Relaxed structures: P63/mmc SrIn2P2(0001) on P63mc CdS(0001)B

4 cells of SrIn2P2(0001) on 4 of CdS(0001)B, with [2-1-10] along [11-20]; the film is strained by +1.0% and +1.0% in the plane and −0.6% along its normal. The learned potential PET-MAD placed the film on the substrate, for up to three pairs of terminations. DFT then relaxed up to 6 Å on each side of the interface, with the rest of the substrate held and the rest of the film rigid, and the same atoms of each slab alone.

The interface (28 Cd, 24 In, 24 P, 28 S and 12 Sr atoms), relaxed in r2SCAN+rVV10:
116
Lattice="8.2985 0 0 4.1492 7.1867 0 0 0 64" pbc="T T F"
S 6.231 3.59 7.625
Cd 6.233 1.442 9.123
Cd 4.374 4.671 9.114
Cd 8.091 4.669 9.108
S 10.378 5.995 9.71
Cd 2.078 1.208 10.144
S 4.162 2.407 10.277
S 8.299 2.41 10.282
S 6.234 5.991 10.275
Cd 10.372 5.987 12.383
Cd 4.175 2.408 12.792
Cd 8.274 2.408 12.795
Cd 6.224 5.958 12.789
S 2.075 1.198 13.519
S 6.224 1.198 13.519
S 4.149 4.791 13.519
S 8.299 4.791 13.519
Cd 2.075 1.198 16.06
Cd 6.224 1.198 16.06
Cd 4.149 4.791 16.06
Cd 8.299 4.791 16.06
S 4.149 2.396 16.899
S 8.298 2.396 16.899
S 6.224 5.989 16.899
S 10.373 5.989 16.899
Cd 4.149 2.396 19.44
Cd 8.298 2.396 19.44
Cd 6.224 5.989 19.44
Cd 10.373 5.989 19.44
S 2.075 1.198 20.28
S 6.224 1.198 20.28
S 4.149 4.791 20.28
S 8.299 4.791 20.28
Cd 2.075 1.198 22.821
Cd 6.224 1.198 22.821
Cd 4.149 4.791 22.821
Cd 8.299 4.791 22.821
S 4.149 2.396 23.66
S 8.298 2.396 23.66
S 6.224 5.989 23.66
S 10.373 5.989 23.66
Cd 4.2 2.424 26.202
Cd 8.288 2.429 26.209
Cd 6.248 5.96 26.209
Cd 10.423 6.016 26.159
S 2.096 1.208 26.934
S 6.246 1.193 27.073
S 4.157 4.811 27.075
S 8.37 4.831 27.089
Cd 2.108 1.217 29.439
Cd 6.192 0.793 29.624
Cd 8.551 4.937 29.627
Cd 3.786 4.964 29.627
S 4.22 2.434 30.177
S 8.263 2.397 30.165
S 6.209 5.958 30.165
In 10.273 5.926 31.9
In 4.074 2.35 32.629
In 8.287 2.336 32.618
In 6.168 6.007 32.619
P 10.328 3.615 33.533
P 8.297 7.133 33.533
P 12.259 7.076 33.451
P 6.181 3.567 33.578
Sr 6.155 1.145 35.517
Sr 2 1.153 35.497
Sr 4.07 4.756 35.517
Sr 8.261 4.768 35.517
P 4.088 2.358 37.423
P 8.237 2.358 37.423
P 6.162 5.952 37.423
P 10.312 5.952 37.423
In 6.162 3.556 38.543
In 10.312 3.556 38.543
In 8.237 7.15 38.543
In 12.386 7.15 38.543
In 6.162 3.556 41.325
In 10.312 3.556 41.325
In 8.237 7.15 41.325
In 12.386 7.15 41.325
P 4.088 2.359 42.446
P 8.237 2.359 42.446
P 6.162 5.952 42.446
P 10.312 5.952 42.446
Sr 2.013 1.161 44.377
Sr 6.162 1.161 44.377
Sr 4.088 4.754 44.377
Sr 8.237 4.754 44.377
P 6.162 3.557 46.309
P 10.312 3.557 46.309
P 8.237 7.15 46.309
P 12.386 7.15 46.309
In 4.088 2.359 47.43
In 8.237 2.359 47.43
In 6.162 5.952 47.43
In 10.312 5.952 47.43
In 4.088 2.359 50.211
In 8.237 2.359 50.211
In 6.162 5.952 50.211
In 10.312 5.952 50.211
P 6.162 3.556 51.332
P 10.312 3.556 51.332
P 8.237 7.15 51.332
P 12.386 7.15 51.332
Sr 2.013 1.159 53.297
Sr 6.163 1.159 53.297
Sr 4.088 4.753 53.297
Sr 8.237 4.753 53.297
P 4.088 2.355 55.212
P 8.237 2.355 55.212
P 6.162 5.949 55.212
P 10.312 5.949 55.212
In 6.162 3.555 56.41
In 10.311 3.555 56.41
In 8.236 7.148 56.41
In 12.386 7.148 56.41

The strained slab of P63/mmc SrIn2P2(0001) alone (24 In, 24 P and 12 Sr atoms), relaxed in r2SCAN+rVV10:
60
Lattice="8.2985 0 0 4.1492 7.1867 0 0 0 38.4" pbc="T T F"
In 8.419 2.284 6.907
In 10.493 5.878 6.907
In 4.06 2.418 8.003
In 6.134 6.012 8.003
P 6.281 3.534 8.464
P 8.356 7.127 8.464
P 10.3 3.586 8.631
P 12.375 7.179 8.631
Sr 6.246 1.156 10.522
Sr 8.32 4.749 10.522
Sr 1.993 1.206 10.587
Sr 4.067 4.799 10.587
P 4.126 2.381 12.488
P 8.275 2.381 12.488
P 6.2 5.974 12.488
P 10.35 5.974 12.488
In 6.2 3.579 13.609
In 10.35 3.579 13.609
In 8.275 7.172 13.609
In 12.424 7.172 13.609
In 6.2 3.579 16.39
In 10.35 3.579 16.39
In 8.275 7.173 16.39
In 12.424 7.173 16.39
P 4.126 2.381 17.511
P 8.275 2.381 17.511
P 6.2 5.975 17.511
P 10.35 5.975 17.511
Sr 2.051 1.184 19.443
Sr 6.201 1.184 19.443
Sr 4.126 4.777 19.443
Sr 8.275 4.777 19.443
P 6.2 3.579 21.375
P 10.35 3.579 21.375
P 8.275 7.173 21.375
P 12.424 7.173 21.375
In 4.126 2.381 22.496
In 8.275 2.381 22.496
In 6.2 5.975 22.496
In 10.35 5.975 22.496
In 4.126 2.381 25.277
In 8.275 2.381 25.277
In 6.201 5.975 25.277
In 10.35 5.975 25.277
P 6.2 3.579 26.398
P 10.35 3.579 26.398
P 8.275 7.173 26.398
P 12.424 7.173 26.398
Sr 2.051 1.182 28.362
Sr 6.201 1.182 28.362
Sr 4.126 4.775 28.362
Sr 8.275 4.775 28.362
P 4.126 2.378 30.277
P 8.275 2.378 30.277
P 6.2 5.971 30.277
P 10.35 5.971 30.277
In 6.2 3.578 31.476
In 10.349 3.578 31.476
In 8.275 7.171 31.476
In 12.424 7.171 31.476
